Relaxed surfaces of NiWO4 (P2/c)

Miller indices refer to the conventional cell with roughly a = 4.6 Å, b = 5.7 Å, c = 4.9 Å, beta = 90.0°. A slab's termination, or an adsorbate's site, needn't be the most stable one. Unless it was free, the lattice is the bulk crystal's, which may come from another functional.

A (010) slab with H2O added as an adsorbate (2 H, 16 Ni, 65 O and 16 W atoms), relaxed in r2SCAN+U with the first 32 atoms held:
99
Lattice="-9.8362 0 0 -4.9126 -9.2213 0 0 0 24.6958" pbc="T T F"
O -11.943 -8.092 6.119
O -7.025 -8.093 6.119
O -10.185 -5.74 6.119
O -5.267 -5.74 6.119
O -7.028 -3.482 6.118
O -2.11 -3.482 6.118
O -10.188 -1.129 6.119
O -5.27 -1.129 6.119
Ni -8.605 -6.916 6.515
Ni -3.687 -6.916 6.515
Ni -8.608 -2.305 6.515
Ni -3.689 -2.305 6.515
W -11.066 -4.61 7.182
W -6.147 -4.61 7.182
W -6.15 0 7.181
W -1.232 0 7.182
O -9.523 -8.187 7.658
O -4.605 -8.187 7.658
O -12.605 -5.646 7.658
O -7.686 -5.645 7.658
O -9.527 -3.576 7.658
O -4.609 -3.576 7.658
O -7.689 -1.035 7.658
O -2.771 -1.035 7.658
O -11.968 -8.22 8.865
O -7.05 -8.22 8.865
O -10.159 -5.613 8.865
O -5.241 -5.613 8.865
O -7.053 -3.61 8.865
O -2.135 -3.61 8.865
O -10.162 -1.003 8.865
O -5.244 -1.003 8.865
W -13.522 -9.219 9.298
W -8.604 -4.614 9.295
W -3.689 -4.609 9.298
W -3.691 -0.001 9.296
Ni -11.07 -6.926 10.179
Ni -6.141 -6.91 10.194
Ni -6.148 -2.31 10.192
Ni -1.229 -2.3 10.174
O -9.36 -8.034 10.41
O -4.442 -8.031 10.414
O -12.775 -5.802 10.415
O -7.845 -5.799 10.413
O -9.354 -3.419 10.409
O -4.443 -3.423 10.418
O -7.855 -1.189 10.412
O -2.942 -1.19 10.415
O -1.992 -3.423 11.717
O -11.844 -8.03 11.778
O -6.902 -8.03 11.781
O -10.317 -5.826 11.754
O -5.37 -5.779 11.807
O -6.865 -3.415 11.805
O -10.323 -1.19 11.794
O -5.406 -1.186 11.793
Ni -8.604 -6.916 12.001
Ni -3.694 -6.905 12.024
Ni -8.598 -2.312 12.003
Ni -3.699 -2.306 12.02
W -11.073 -4.606 12.839
W -6.118 -4.603 12.942
W -6.191 -0.006 12.897
W -1.261 -0.012 12.902
O -9.547 -8.201 13.321
O -4.625 -8.202 13.333
O -7.667 -5.618 13.323
O -9.524 -3.62 13.284
O -7.737 -1.002 13.33
O -2.82 -0.983 13.331
O -12.64 -5.559 13.351
O -4.576 -3.547 13.433
O -2.134 -3.525 14.382
O -12.028 -8.188 14.515
O -7.099 -8.15 14.53
O -10.172 -5.63 14.505
O -7.135 -3.536 14.488
O -5.194 -5.54 14.585
O -10.204 -1.017 14.566
O -5.284 -0.995 14.562
W -13.608 -9.162 15.012
W -8.651 -9.156 14.998
W -8.633 -4.597 14.99
W -3.585 -4.518 15.085
Ni -11.068 -6.933 15.622
Ni -6.363 -2.211 15.635
Ni -6.166 -6.841 15.651
Ni -1.294 -2.368 15.731
O -12.698 -5.879 15.92
O -9.508 -8.03 16.079
O -4.624 -8.029 16.079
O -7.742 -5.71 16.062
O -9.471 -3.469 16.064
O -7.84 -1.052 16.117
O -2.895 -1.047 16.101
O -5.037 -3.599 16.212
O -2.648 -3.534 16.75
H -3.107 -2.705 16.953
H -4.693 -3.492 17.105

A (010) slab with H2O added as an adsorbate (2 H, 16 Ni, 65 O and 16 W atoms, net moment 2 μB), relaxed in r2SCAN+U with the first 32 atoms held:
99
Lattice="-9.8362 0 0 -4.9126 -9.2213 0 0 0 24.6958" pbc="T T F"
O -11.943 -8.092 6.119
O -7.025 -8.093 6.119
O -10.185 -5.74 6.119
O -5.267 -5.74 6.119
O -7.028 -3.482 6.118
O -2.11 -3.482 6.118
O -10.188 -1.129 6.119
O -5.27 -1.129 6.119
Ni -8.605 -6.916 6.515
Ni -3.687 -6.916 6.515
Ni -8.608 -2.305 6.515
Ni -3.689 -2.305 6.515
W -11.066 -4.61 7.182
W -6.147 -4.61 7.182
W -6.15 0 7.181
W -1.232 0 7.182
O -9.523 -8.187 7.658
O -4.605 -8.187 7.658
O -12.605 -5.646 7.658
O -7.686 -5.645 7.658
O -9.527 -3.576 7.658
O -4.609 -3.576 7.658
O -7.689 -1.035 7.658
O -2.771 -1.035 7.658
O -11.968 -8.22 8.865
O -7.05 -8.22 8.865
O -10.159 -5.613 8.865
O -5.241 -5.613 8.865
O -7.053 -3.61 8.865
O -2.135 -3.61 8.865
O -10.162 -1.003 8.865
O -5.244 -1.003 8.865
W -8.606 -4.611 9.296
W -3.689 -4.61 9.297
W -8.608 -0.003 9.296
W -3.692 -0.001 9.295
Ni -11.065 -6.919 10.184
Ni -6.146 -6.917 10.18
Ni -6.148 -2.308 10.194
Ni -1.231 -2.305 10.184
O -9.359 -8.034 10.412
O -4.44 -8.035 10.412
O -12.768 -5.803 10.409
O -7.853 -5.804 10.407
O -9.359 -3.42 10.414
O -4.438 -3.416 10.41
O -7.855 -1.191 10.415
O -2.935 -1.186 10.415
O -11.814 -8.034 11.796
O -6.901 -8.025 11.79
O -10.314 -5.8 11.769
O -5.384 -5.799 11.754
O -6.891 -3.417 11.793
O -1.981 -3.409 11.783
O -10.317 -1.183 11.781
O -5.397 -1.179 11.789
Ni -13.521 -6.922 12.001
Ni -8.611 -6.92 12.003
Ni -8.601 -2.314 12.012
Ni -3.689 -2.291 12.012
W -6.143 -9.217 12.899
W -11.069 -4.614 12.888
W -6.131 -4.632 12.896
W -6.147 0 12.915
O -4.59 -8.229 13.33
O -12.619 -5.618 13.308
O -7.705 -5.615 13.297
O -9.506 -3.629 13.334
O -4.589 -3.57 13.312
O -7.705 -1.01 13.339
O -9.511 -8.215 13.351
O -2.788 -0.97 13.351
O -10.168 -5.669 14.512
O -5.196 -5.632 14.454
O -2.156 -3.593 14.53
O -10.151 -1.075 14.511
O -5.23 -1.032 14.549
O -12.011 -8.196 14.552
O -7.052 -8.162 14.597
O -7.069 -3.612 14.554
W -8.602 -9.215 15.046
W -8.607 -4.662 14.988
W -3.724 -4.628 14.969
W -8.635 -0.024 15.002
Ni -11.084 -6.92 15.674
Ni -11.065 -2.338 15.671
Ni -6.166 -2.309 15.664
Ni -6.283 -7.097 15.933
O -7.758 -5.864 16.008
O -4.688 -8.172 16.058
O -9.517 -8.109 16.102
O -12.697 -5.777 16.063
O -9.479 -3.54 16.073
O -4.628 -3.541 16.091
O -2.818 -1.151 16.086
O -7.751 -1.139 16.077
H -5.523 -5.168 17.189
H -4.545 -6.352 17.294
O -5.489 -6.122 17.379

A (010) slab with H2O added as an adsorbate (2 H, 16 Ni, 65 O and 16 W atoms), relaxed in r2SCAN+U with the first 32 atoms held:
99
Lattice="-9.8362 0 0 -4.9126 -9.2213 0 0 0 24.6958" pbc="T T F"
O -11.943 -8.092 6.119
O -7.025 -8.093 6.119
O -10.185 -5.74 6.119
O -5.267 -5.74 6.119
O -7.028 -3.482 6.118
O -2.11 -3.482 6.118
O -10.188 -1.129 6.119
O -5.27 -1.129 6.119
Ni -8.605 -6.916 6.515
Ni -3.687 -6.916 6.515
Ni -8.608 -2.305 6.515
Ni -3.689 -2.305 6.515
W -11.066 -4.61 7.182
W -6.147 -4.61 7.182
W -6.15 0 7.181
W -1.232 0 7.182
O -9.523 -8.187 7.658
O -4.605 -8.187 7.658
O -12.605 -5.646 7.658
O -7.686 -5.645 7.658
O -9.527 -3.576 7.658
O -4.609 -3.576 7.658
O -7.689 -1.035 7.658
O -2.771 -1.035 7.658
O -11.968 -8.22 8.865
O -7.05 -8.22 8.865
O -10.159 -5.613 8.865
O -5.241 -5.613 8.865
O -7.053 -3.61 8.865
O -2.135 -3.61 8.865
O -10.162 -1.003 8.865
O -5.244 -1.003 8.865
W -8.607 -4.611 9.295
W -3.688 -4.612 9.297
W -8.609 -0.002 9.296
W -3.691 -0.002 9.296
Ni -11.065 -6.919 10.182
Ni -6.146 -6.918 10.185
Ni -6.146 -2.309 10.188
Ni -1.232 -2.302 10.188
O -9.356 -8.031 10.41
O -4.439 -8.034 10.412
O -12.77 -5.803 10.411
O -7.852 -5.8 10.411
O -9.362 -3.42 10.41
O -4.441 -3.422 10.414
O -7.852 -1.192 10.409
O -2.936 -1.189 10.414
O -11.81 -8.034 11.782
O -6.895 -8.024 11.794
O -10.315 -5.798 11.772
O -5.393 -5.805 11.782
O -6.9 -3.426 11.785
O -1.992 -3.417 11.781
O -10.315 -1.181 11.785
O -5.386 -1.191 11.775
Ni -13.521 -6.924 12.007
Ni -8.606 -6.916 12.005
Ni -8.606 -2.304 12.001
Ni -3.69 -2.303 12.016
W -6.135 -9.211 12.908
W -11.07 -4.613 12.888
W -6.159 -4.627 12.901
W -6.137 -0.003 12.896
O -9.499 -8.214 13.327
O -4.575 -8.225 13.336
O -12.626 -5.617 13.324
O -7.716 -5.61 13.327
O -9.526 -3.601 13.315
O -4.602 -3.612 13.338
O -7.686 -1.016 13.316
O -2.776 -0.991 13.338
O -11.972 -8.199 14.531
O -5.236 -5.66 14.529
O -10.171 -5.634 14.524
O -7.072 -3.585 14.542
O -2.173 -3.577 14.534
O -10.144 -1.043 14.534
O -5.212 -1.03 14.527
O -7.045 -8.169 14.571
W -8.585 -9.201 15.015
W -8.632 -4.593 15.01
W -3.703 -4.624 14.988
W -8.59 -0.028 15.007
Ni -11.061 -6.922 15.664
Ni -6.134 -2.305 15.653
Ni -1.252 -2.298 15.672
Ni -6.139 -6.891 15.816
O -9.489 -8.086 16.075
O -4.515 -8.146 16.102
O -12.665 -5.761 16.071
O -7.805 -5.728 16.084
O -9.518 -3.465 16.071
O -4.59 -3.526 16.103
O -7.703 -1.159 16.065
O -2.822 -1.13 16.084
H -5.368 -5.06 17.438
H -4.432 -6.276 17.466
O -5.369 -6.025 17.517

A (010) slab with NH3 added as an adsorbate (3 H, 1 N, 16 Ni, 64 O and 16 W atoms), relaxed in r2SCAN+U with the first 32 atoms held:
100
Lattice="-9.8362 0 0 -4.9126 -9.2213 0 0 0 24.6958" pbc="T T F"
O -11.943 -8.092 6.119
O -7.025 -8.093 6.119
O -10.185 -5.74 6.119
O -5.267 -5.74 6.119
O -7.028 -3.482 6.118
O -2.11 -3.482 6.118
O -10.188 -1.129 6.119
O -5.27 -1.129 6.119
Ni -8.605 -6.916 6.515
Ni -3.687 -6.916 6.515
Ni -8.608 -2.305 6.515
Ni -3.689 -2.305 6.515
W -11.066 -4.61 7.182
W -6.147 -4.61 7.182
W -6.15 0 7.181
W -1.232 0 7.182
O -9.523 -8.187 7.658
O -4.605 -8.187 7.658
O -12.605 -5.646 7.658
O -7.686 -5.645 7.658
O -9.527 -3.576 7.658
O -4.609 -3.576 7.658
O -7.689 -1.035 7.658
O -2.771 -1.035 7.658
O -11.968 -8.22 8.865
O -7.05 -8.22 8.865
O -10.159 -5.613 8.865
O -5.241 -5.613 8.865
O -7.053 -3.61 8.865
O -2.135 -3.61 8.865
O -10.162 -1.003 8.865
O -5.244 -1.003 8.865
W -8.606 -4.611 9.297
W -3.689 -4.611 9.295
W -8.609 -0.001 9.297
W -3.69 -0.002 9.295
Ni -11.064 -6.917 10.186
Ni -6.147 -6.919 10.182
Ni -11.064 -2.309 10.188
Ni -6.151 -2.301 10.187
O -9.358 -8.034 10.412
O -4.438 -8.03 10.411
O -12.769 -5.799 10.412
O -7.853 -5.804 10.411
O -9.36 -3.423 10.414
O -4.445 -3.419 10.409
O -7.854 -1.187 10.415
O -2.933 -1.192 10.409
O -11.813 -8.021 11.795
O -6.891 -8.035 11.782
O -10.312 -5.806 11.788
O -5.399 -5.796 11.771
O -6.913 -3.414 11.777
O -1.982 -3.428 11.789
O -10.301 -1.191 11.774
O -5.396 -1.177 11.783
Ni -8.602 -6.925 12.006
Ni -3.689 -6.912 12.004
Ni -8.608 -2.303 12.017
Ni -3.688 -2.304 11.998
W -11.049 -9.208 12.908
W -11.078 -4.628 12.906
W -6.157 -4.61 12.886
W -1.216 -0.003 12.896
O -9.488 -8.225 13.338
O -4.579 -8.209 13.327
O -12.638 -5.608 13.331
O -7.711 -5.618 13.322
O -9.524 -3.611 13.34
O -4.612 -3.598 13.312
O -7.691 -0.986 13.341
O -2.762 -1.02 13.314
O -7.051 -8.202 14.531
O -10.157 -5.658 14.543
O -5.26 -5.63 14.518
O -7.092 -3.574 14.526
O -10.124 -1.025 14.526
O -5.223 -1.043 14.529
O -11.957 -8.16 14.575
O -2.154 -3.59 14.552
W -13.497 -9.19 15.011
W -8.62 -4.627 14.994
W -3.724 -4.587 15.008
W -3.667 -0.034 15.008
Ni -11.042 -2.306 15.646
Ni -6.145 -6.918 15.658
Ni -6.177 -2.293 15.661
Ni -11.049 -6.881 15.846
O -9.426 -8.164 16.111
O -4.571 -8.083 16.078
O -7.739 -5.755 16.072
O -12.769 -5.732 16.094
O -9.494 -3.515 16.101
O -4.611 -3.458 16.07
O -2.778 -1.165 16.066
O -7.737 -1.116 16.089
H -10.383 -5.023 17.546
N -10.431 -6.037 17.615
H -9.499 -6.377 17.826
H -11.052 -6.268 18.382

A (010) slab with NH3 added as an adsorbate (3 H, 1 N, 16 Ni, 64 O and 16 W atoms, net moment 2 μB), relaxed in r2SCAN+U with the first 32 atoms held:
100
Lattice="-9.8362 0 0 -4.9126 -9.2213 0 0 0 24.6958" pbc="T T F"
O -11.943 -8.092 6.119
O -7.025 -8.093 6.119
O -10.185 -5.74 6.119
O -5.267 -5.74 6.119
O -7.028 -3.482 6.118
O -2.11 -3.482 6.118
O -10.188 -1.129 6.119
O -5.27 -1.129 6.119
Ni -8.605 -6.916 6.515
Ni -3.687 -6.916 6.515
Ni -8.608 -2.305 6.515
Ni -3.689 -2.305 6.515
W -11.066 -4.61 7.182
W -6.147 -4.61 7.182
W -6.15 0 7.181
W -1.232 0 7.182
O -9.523 -8.187 7.658
O -4.605 -8.187 7.658
O -12.605 -5.646 7.658
O -7.686 -5.645 7.658
O -9.527 -3.576 7.658
O -4.609 -3.576 7.658
O -7.689 -1.035 7.658
O -2.771 -1.035 7.658
O -11.968 -8.22 8.865
O -7.05 -8.22 8.865
O -10.159 -5.613 8.865
O -5.241 -5.613 8.865
O -7.053 -3.61 8.865
O -2.135 -3.61 8.865
O -10.162 -1.003 8.865
O -5.244 -1.003 8.865
W -8.607 -4.61 9.296
W -3.688 -4.611 9.297
W -8.61 -0.001 9.295
W -3.689 -0.004 9.296
Ni -11.064 -6.917 10.179
Ni -6.147 -6.919 10.184
Ni -6.148 -2.304 10.184
Ni -1.231 -2.309 10.196
O -9.357 -8.035 10.411
O -4.442 -8.034 10.412
O -12.771 -5.804 10.408
O -7.851 -5.803 10.408
O -9.357 -3.417 10.41
O -4.44 -3.42 10.415
O -7.853 -1.186 10.415
O -2.936 -1.191 10.415
O -11.818 -8.026 11.789
O -6.896 -8.035 11.797
O -10.303 -5.801 11.756
O -5.397 -5.8 11.769
O -6.899 -3.409 11.778
O -1.973 -3.419 11.798
O -10.315 -1.18 11.788
O -5.398 -1.183 11.78
Ni -8.603 -6.923 12.001
Ni -3.693 -6.919 12.003
Ni -8.607 -2.293 12.011
Ni -3.682 -2.315 12.014
W -11.06 -9.216 12.898
W -11.046 -4.633 12.899
W -6.154 -4.612 12.887
W -1.228 -0.001 12.915
O -9.506 -8.231 13.332
O -4.592 -8.215 13.349
O -12.624 -5.616 13.302
O -7.702 -5.62 13.306
O -9.509 -3.572 13.312
O -4.588 -3.63 13.336
O -7.705 -0.973 13.348
O -2.784 -1.014 13.342
O -5.248 -5.673 14.508
O -10.117 -5.633 14.464
O -7.071 -3.596 14.522
O -5.23 -1.08 14.506
O -10.143 -1.028 14.547
O -11.967 -8.163 14.588
O -7.094 -8.198 14.555
O -2.151 -3.618 14.562
W -13.51 -9.211 15.04
W -3.691 -4.666 14.987
W -8.639 -4.634 14.974
W -3.718 -0.026 15.004
Ni -6.163 -6.922 15.667
Ni -6.147 -2.341 15.658
Ni -1.241 -2.308 15.651
Ni -11.2 -7.094 15.96
O -12.693 -5.871 16.019
O -9.612 -8.189 16.067
O -4.594 -8.11 16.103
O -7.762 -5.77 16.063
O -9.527 -3.523 16.083
O -4.565 -3.544 16.075
O -7.728 -1.146 16.085
O -2.831 -1.144 16.079
H -10.489 -5.14 17.278
N -10.498 -6.142 17.458
H -9.538 -6.443 17.602
H -11.054 -6.327 18.284

A (010) slab with NH3 added as an adsorbate (3 H, 1 N, 16 Ni, 64 O and 16 W atoms), relaxed in r2SCAN+U with the first 32 atoms held:
100
Lattice="-9.8362 0 0 -4.9126 -9.2213 0 0 0 24.6958" pbc="T T F"
O -11.943 -8.092 6.119
O -7.025 -8.093 6.119
O -10.185 -5.74 6.119
O -5.267 -5.74 6.119
O -7.028 -3.482 6.118
O -2.11 -3.482 6.118
O -10.188 -1.129 6.119
O -5.27 -1.129 6.119
Ni -8.605 -6.916 6.515
Ni -3.687 -6.916 6.515
Ni -8.608 -2.305 6.515
Ni -3.689 -2.305 6.515
W -11.066 -4.61 7.182
W -6.147 -4.61 7.182
W -6.15 0 7.181
W -1.232 0 7.182
O -9.523 -8.187 7.658
O -4.605 -8.187 7.658
O -12.605 -5.646 7.658
O -7.686 -5.645 7.658
O -9.527 -3.576 7.658
O -4.609 -3.576 7.658
O -7.689 -1.035 7.658
O -2.771 -1.035 7.658
O -11.968 -8.22 8.865
O -7.05 -8.22 8.865
O -10.159 -5.613 8.865
O -5.241 -5.613 8.865
O -7.053 -3.61 8.865
O -2.135 -3.61 8.865
O -10.162 -1.003 8.865
O -5.244 -1.003 8.865
W -8.606 -4.612 9.297
W -3.689 -4.611 9.295
W -8.609 -0.001 9.297
W -3.69 -0.002 9.295
Ni -11.064 -6.918 10.186
Ni -6.147 -6.919 10.182
Ni -11.064 -2.31 10.188
Ni -6.151 -2.301 10.187
O -9.357 -8.034 10.412
O -4.438 -8.03 10.411
O -12.769 -5.8 10.412
O -7.853 -5.804 10.411
O -9.36 -3.423 10.414
O -4.445 -3.419 10.409
O -7.854 -1.188 10.415
O -2.933 -1.192 10.409
O -11.812 -8.023 11.796
O -6.891 -8.035 11.783
O -10.312 -5.807 11.788
O -5.399 -5.798 11.77
O -6.913 -3.415 11.776
O -1.982 -3.43 11.789
O -10.302 -1.192 11.774
O -5.396 -1.178 11.783
Ni -8.602 -6.926 12.007
Ni -3.688 -6.914 12.005
Ni -8.608 -2.303 12.017
Ni -3.688 -2.305 11.998
W -11.049 -9.21 12.909
W -11.077 -4.629 12.906
W -6.157 -4.612 12.885
W -1.217 -0.004 12.896
O -9.488 -8.227 13.34
O -4.578 -8.212 13.328
O -12.637 -5.61 13.332
O -7.712 -5.617 13.321
O -9.523 -3.613 13.34
O -4.612 -3.6 13.311
O -7.691 -0.989 13.341
O -2.762 -1.021 13.313
O -7.051 -8.204 14.531
O -10.156 -5.659 14.544
O -5.259 -5.633 14.516
O -7.091 -3.577 14.525
O -10.124 -1.027 14.524
O -5.223 -1.047 14.529
O -11.958 -8.164 14.576
O -2.155 -3.591 14.551
W -13.498 -9.194 15.013
W -8.618 -4.63 14.995
W -3.724 -4.59 15.006
W -3.667 -0.037 15.008
Ni -11.039 -2.308 15.646
Ni -6.142 -6.921 15.657
Ni -6.178 -2.297 15.661
Ni -11.053 -6.886 15.843
O -9.427 -8.167 16.111
O -4.571 -8.086 16.079
O -7.734 -5.758 16.07
O -12.765 -5.733 16.094
O -9.49 -3.513 16.1
O -4.611 -3.461 16.069
O -2.776 -1.168 16.066
O -7.738 -1.122 16.088
H -10.278 -5.03 17.483
N -10.419 -6.031 17.604
H -9.523 -6.438 17.852
H -11.071 -6.165 18.367

A (010) slab (16 Ni, 64 O and 16 W atoms), relaxed in r2SCAN+U with the first 32 atoms held:
96
Lattice="-9.8362 0 0 -4.9126 -9.2213 0 0 0 24.6958" pbc="T T F"
O -11.943 -8.092 6.119
O -7.025 -8.093 6.119
O -10.185 -5.74 6.119
O -5.267 -5.74 6.119
O -7.028 -3.482 6.118
O -2.11 -3.482 6.118
O -10.188 -1.129 6.119
O -5.27 -1.129 6.119
Ni -8.605 -6.916 6.515
Ni -3.687 -6.916 6.515
Ni -8.608 -2.305 6.515
Ni -3.689 -2.305 6.515
W -11.066 -4.61 7.182
W -6.147 -4.61 7.182
W -6.15 0 7.181
W -1.232 0 7.182
O -9.523 -8.187 7.658
O -4.605 -8.187 7.658
O -12.605 -5.646 7.658
O -7.686 -5.645 7.658
O -9.527 -3.576 7.658
O -4.609 -3.576 7.658
O -7.689 -1.035 7.658
O -2.771 -1.035 7.658
O -11.968 -8.22 8.865
O -7.05 -8.22 8.865
O -10.159 -5.613 8.865
O -5.241 -5.613 8.865
O -7.053 -3.61 8.865
O -2.135 -3.61 8.865
O -10.162 -1.003 8.865
O -5.244 -1.003 8.865
W -8.606 -4.612 9.296
W -3.688 -4.612 9.296
W -8.609 -0.001 9.296
W -3.691 -0.001 9.296
Ni -11.064 -6.917 10.185
Ni -6.146 -6.917 10.186
Ni -6.148 -2.306 10.185
Ni -1.23 -2.306 10.186
O -9.357 -8.032 10.412
O -4.439 -8.032 10.412
O -12.77 -5.801 10.412
O -7.852 -5.801 10.412
O -9.36 -3.422 10.411
O -4.442 -3.421 10.412
O -7.854 -1.191 10.412
O -2.937 -1.191 10.412
O -11.817 -8.032 11.782
O -6.899 -8.032 11.781
O -10.31 -5.802 11.781
O -5.393 -5.801 11.781
O -6.901 -3.421 11.781
O -1.983 -3.421 11.781
O -10.313 -1.191 11.781
O -5.395 -1.19 11.781
Ni -8.604 -6.917 12.008
Ni -3.687 -6.917 12.009
Ni -8.607 -2.306 12.008
Ni -3.689 -2.306 12.008
W -11.065 -4.612 12.897
W -6.147 -4.612 12.897
W -6.15 -0.001 12.897
W -1.232 -0.001 12.897
O -9.51 -8.22 13.328
O -4.592 -8.22 13.329
O -12.618 -5.613 13.328
O -7.7 -5.613 13.328
O -9.512 -3.61 13.328
O -4.594 -3.61 13.328
O -7.703 -1.002 13.328
O -2.785 -1.002 13.328
O -11.982 -8.186 14.536
O -7.064 -8.187 14.535
O -10.146 -5.646 14.536
O -5.228 -5.645 14.535
O -7.068 -3.575 14.535
O -2.15 -3.575 14.535
O -10.148 -1.035 14.535
O -5.23 -1.036 14.535
W -8.606 -4.61 15.012
W -3.688 -4.61 15.012
W -8.609 0 15.012
W -3.691 0 15.012
Ni -11.064 -6.916 15.678
Ni -6.146 -6.916 15.678
Ni -6.149 -2.305 15.679
Ni -1.231 -2.305 15.678
O -9.484 -8.092 16.075
O -4.566 -8.092 16.075
O -12.644 -5.74 16.074
O -7.726 -5.74 16.075
O -9.487 -3.481 16.075
O -4.569 -3.481 16.075
O -7.729 -1.13 16.075
O -2.811 -1.13 16.075
